Relaxed point defects in BSBr (Pca21)

Each is one defect in a periodic cell, named by the atoms that it adds and removes. Nearby atoms may have rearranged, and its site needn't be the most stable one. Unless it was free, the lattice is the bulk crystal's, which may come from another functional.

P in place of one S atom (B16Br16PS15, charge -1), relaxed in r2SCAN+rVV10:
48
Lattice="0 0 10.4784 -5.5926 -7.9337 5.2392 5.5926 -7.9337 5.2392" pbc="T T T"
Br 0.061 -2.679 2.134
B -0.479 -0.792 2.594
S -0.465 -0.729 4.581
Br -0.105 -5.31 4.722
B 0.507 -7.119 5.227
S 3.25 -8.671 7.2
S -2.33 -8.625 7.207
S 0.462 -7.212 7.197
Br 0.128 -10.558 7.344
Br -2.615 -5.293 7.37
Br 2.885 -5.304 7.355
Br 0.108 -2.638 7.372
B -0.508 -8.752 7.829
B -3.344 -7.096 7.842
B 2.293 -7.131 7.833
B -0.511 -0.823 7.87
S -0.469 -8.657 9.81
S -3.267 -7.208 9.826
S 2.335 -7.224 9.811
S -0.462 -0.695 9.822
Br -0.104 -13.204 9.897
Br 2.679 -10.56 9.984
Br -2.918 -10.547 9.971
Br -0.106 -5.316 9.986
B 0.497 -15.022 10.507
B 3.319 -8.752 10.469
B -2.296 -8.733 10.468
B 0.512 -7.128 10.462
S -2.329 -8.66 12.439
S 3.263 -8.654 12.438
S 0.462 -7.231 12.437
P 0.423 -15.073 12.458
Br 0.112 -10.574 12.599
Br -2.678 -5.318 12.602
Br 2.885 -5.312 12.599
B -0.507 -8.765 13.09
B -3.298 -7.13 13.106
B 2.286 -7.127 13.094
S -0.471 -8.654 15.061
S -3.274 -7.21 15.056
S 2.332 -7.221 15.06
Br 2.693 -10.561 15.206
Br -2.914 -10.549 15.235
Br -0.124 -13.237 15.286
B 0.504 -15.066 15.721
B 3.315 -8.75 15.718
B -2.301 -8.728 15.727
S 0.468 -15.168 17.688

P in place of one S atom (B16Br16PS15, charge +1), loosely relaxed in r2SCAN+rVV10:
48
Lattice="0 0 10.4784 -5.5926 -7.9337 5.2392 5.5926 -7.9337 5.2392" pbc="T T T"
Br 0.44 -2.104 1.973
Br -0.17 -5.288 4.767
B -5.069 -7.208 5.176
B 0.49 -7.086 5.244
P -4.948 -7.61 7.103
S -2.213 -8.683 7.206
S 3.154 -8.632 7.215
S 0.437 -7.177 7.223
Br 0.088 -2.595 7.307
Br 0.185 -10.577 7.383
Br -2.801 -5.356 7.364
Br 2.883 -5.276 7.377
B -0.553 -0.796 7.791
B -0.422 -8.766 7.87
B -3.222 -7.209 7.912
B 2.231 -7.059 7.879
B 4.836 -8.519 8.008
S -0.431 -8.667 9.843
S -3.238 -7.303 9.845
S 2.301 -7.17 9.847
S 5.043 -8.683 9.867
Br -2.855 -10.633 9.975
Br 2.645 -10.56 9.986
Br -0.176 -5.294 9.991
Br -0.136 -13.305 10.176
B -2.255 -8.823 10.485
B 3.209 -8.737 10.51
B 0.477 -7.091 10.491
S -2.324 -8.688 12.444
S 3.199 -8.64 12.45
S 0.437 -7.168 12.459
Br 0.145 -10.534 12.618
Br -2.704 -5.312 12.565
Br 2.932 -5.286 12.596
B -0.496 -8.732 13.1
B -3.293 -7.133 13.055
B 2.266 -7.078 13.098
Br -0.102 -13.355 15.028
S 5.075 -8.662 14.981
S -3.244 -7.239 15.022
S -0.437 -8.649 15.067
S 2.315 -7.166 15.07
Br -2.859 -10.588 15.207
Br 2.672 -10.552 15.239
B 0.519 -15.1 15.7
B -2.247 -8.77 15.697
B 3.262 -8.725 15.686
S 0.449 -15.118 17.659

P in place of one S atom (B16Br16PS15, atomic moments summing to 0.6 μB), relaxed in r2SCAN+rVV10:
48
Lattice="0 0 10.4784 -5.5926 -7.9337 5.2392 5.5926 -7.9337 5.2392" pbc="T T T"
Br 0.116 -2.601 2.108
S -0.491 -0.787 4.605
Br -0.121 -5.302 4.75
B 0.499 -7.109 5.238
S 3.216 -8.685 7.212
S -2.33 -8.631 7.206
P -5.071 -7.299 7.169
S 0.45 -7.201 7.213
Br 2.92 -5.334 7.338
Br 0.098 -10.558 7.353
Br -2.67 -5.273 7.389
Br 0.11 -2.611 7.37
B -0.532 -0.805 7.847
B -0.507 -8.747 7.852
B 5.024 -8.737 7.893
B -3.28 -7.09 7.889
B 2.275 -7.134 7.851
S -0.461 -8.665 9.827
S -3.252 -7.237 9.847
S 2.328 -7.223 9.822
S -0.488 -0.699 9.806
Br -0.124 -13.206 9.986
Br -2.902 -10.577 9.976
Br 2.644 -10.573 9.985
Br -0.113 -5.317 9.988
B 0.492 -15.035 10.454
B -2.284 -8.769 10.48
B 3.277 -8.769 10.487
B 0.505 -7.124 10.477
S -2.341 -8.658 12.446
S 3.233 -8.664 12.446
S 0.455 -7.207 12.45
Br 0.105 -10.548 12.61
Br -2.697 -5.294 12.584
Br 2.916 -5.306 12.584
B -0.517 -8.741 13.101
B -3.306 -7.107 13.083
B 2.283 -7.111 13.091
S -3.268 -7.193 15.047
Br -0.131 -13.34 15.1
S -0.477 -8.642 15.069
S 2.322 -7.209 15.06
Br -2.909 -10.551 15.225
Br 2.681 -10.565 15.216
B 0.508 -15.122 15.703
B 3.285 -8.752 15.713
B -2.304 -8.732 15.712
S 0.451 -15.138 17.667
